Relaxed crystal structures

ZnCN2 (R3m), relaxed in HSE06:
{"group": "R3m", "cell": {"a": 3.374, "c": 15.233}, "sites": [["Zn", "3a", 0, 0, 0], ["N", "3a", 0, 0, 0.1258], ["C", "3a", 0, 0, 0.2023], ["N", "3a", 0, 0, 0.2868]]}

BeCN2 (Cm), relaxed in HSE06:
{"group": "Cm", "cell": {"a": 8.11, "b": 2.453, "c": 4.545, "beta": 105.83}, "sites": [["C", "2a", 0, 0, 0], ["N", "2a", 0.0007, 0, 0.2831], ["Be", "2a", 0.4997, 0, 0.4826], ["N", "2a", 0.4995, 0, 0.8405]]}

In2(CN2)3 (C2/m), relaxed in HSE06:
{"group": "C2/m", "cell": {"a": 6.063, "b": 10.626, "c": 5.24, "beta": 112.93}, "sites": [["In", "4g", 0, 0.3365, 0], ["C", "2d", 0.5, 0, 0.5], ["C", "4h", 0, 0.1938, 0.5], ["N", "4i", 0.4904, 0, 0.2635], ["N", "8j", 0.8906, 0.1964, 0.2497]]}
